Relaxed surfaces of Ag2InGaO4 (C2/m)

Miller indices refer to the conventional cell with roughly a = 12.6 Å, b = 3.1 Å, c = 5.4 Å, beta = 98.2°. A slab's termination, or an adsorbate's site, needn't be the most stable one. Unless it was free, the lattice is the bulk crystal's, which may come from another functional.

A (111) slab (8 Ag, 4 Ga, 4 In and 16 O atoms), relaxed in r2SCAN:
32
Lattice="6.284 0 0 0.0449 6.5044 0 0 0 23.4998" pbc="T T F"
O 0.181 0.516 7.261
O 3.038 0.569 7.396
In 4.806 5.986 7.828
Ag 0.128 2.535 7.914
Ag 3.095 2.573 7.896
Ga 1.627 6.008 8.023
O 3.108 4.638 8.245
O 0.137 4.594 8.434
O 1.549 6.282 9.936
O 4.898 6.271 9.956
Ga 0.062 5.014 10.443
In 3.236 4.994 10.415
Ag 1.566 1.787 10.491
Ag 4.831 1.787 10.486
O 1.542 3.811 10.967
O 4.892 3.787 11.058
O 6.273 5.518 12.441
O 3.338 5.495 12.532
Ag 3.27 1.014 13.009
Ag 6.289 1.015 13.014
In 1.645 4.312 13.085
Ga 4.819 4.292 13.056
O 6.266 3.034 13.544
O 3.332 3.024 13.564
O 4.743 4.711 15.066
O 1.773 4.667 15.255
Ga 3.254 3.297 15.477
Ag 1.741 0.229 15.604
Ag 4.708 0.266 15.586
In 0.075 3.32 15.671
O 1.798 2.233 16.104
O 4.655 2.286 16.239

A (10-1) slab (8 Ag, 4 Ga, 4 In and 16 O atoms), relaxed in r2SCAN:
32
Lattice="3.1263 0 0 0 13.0675 0 0 0 23.6128" pbc="T T F"
O 0 7.106 7.221
O 0 0.437 7.471
In 1.563 5.953 7.915
Ag 0 9.093 7.879
Ag 0 2.467 8.003
Ga 1.563 12.531 8.042
O 0 11.152 8.331
O 0 4.532 8.469
O 1.563 12.815 9.949
O 1.563 6.191 10.043
Ag 1.563 1.76 10.51
Ga 0 4.976 10.455
In 0 11.451 10.515
Ag 1.563 8.203 10.574
O 1.563 3.789 10.941
O 1.563 10.188 11.211
O 0 5.49 12.401
O 0 11.889 12.672
Ag 0 7.475 13.039
Ag 0 0.851 13.103
In 1.563 4.227 13.098
Ga 1.563 10.703 13.158
O 0 9.488 13.57
O 0 2.864 13.664
O 1.563 11.146 15.144
O 1.563 4.526 15.281
Ag 1.563 0.144 15.61
Ga 0 3.148 15.571
Ag 1.563 6.586 15.734
In 0 9.725 15.698
O 1.563 2.174 16.142
O 1.563 8.572 16.392

A (010) slab (14 Ag, 7 Ga, 7 In and 28 O atoms), relaxed in r2SCAN:
56
Lattice="5.4511 0 0 -1.6896 12.5144 0 0 0 23.779" pbc="T T F"
O 1.247 0.953 7.087
O 2.515 11.561 7.087
In -0.845 6.257 7.244
Ag 1.056 3.07 7.315
O 0.884 5.181 7.29
O 2.878 7.333 7.29
Ag 2.706 9.445 7.315
Ga 2.726 0 7.534
In 0 0 8.599
O 3.533 5.188 8.737
Ga 1.881 6.257 8.698
O 0.229 7.326 8.737
O 3.591 1.059 8.882
Ag 3.607 3.128 8.862
Ag 0.155 9.386 8.862
O 0.17 11.455 8.882
O 1.021 1.04 10.287
Ag 0.983 3.144 10.339
O 1.058 5.243 10.334
In -0.845 6.257 10.325
O 2.704 7.272 10.334
Ag 2.779 9.371 10.339
O 2.741 11.475 10.287
Ga 2.726 0 10.397
In 0 0 11.89
O 3.534 1.025 11.89
Ag 3.597 3.114 11.89
O 3.576 5.2 11.89
Ga 1.881 6.257 11.89
O 0.185 7.314 11.89
Ag 0.165 9.4 11.89
O 0.227 11.489 11.89
Ga 2.726 0 13.382
Ag 0.983 3.144 13.44
O 1.058 5.243 13.445
O 2.704 7.272 13.445
Ag 2.779 9.371 13.44
O 1.021 1.04 13.492
In -0.845 6.257 13.454
O 2.741 11.475 13.492
O 3.591 1.059 14.897
Ag 3.607 3.128 14.917
Ag 0.155 9.386 14.917
O 0.17 11.455 14.897
O 3.533 5.188 15.042
O 0.229 7.326 15.042
Ga 1.881 6.257 15.081
In 0 0 15.18
Ga 2.726 0 16.245
Ag 1.056 3.07 16.464
O 0.884 5.181 16.489
In -0.845 6.257 16.535
O 2.878 7.333 16.489
Ag 2.706 9.445 16.464
O 1.247 0.953 16.692
O 2.515 11.561 16.692
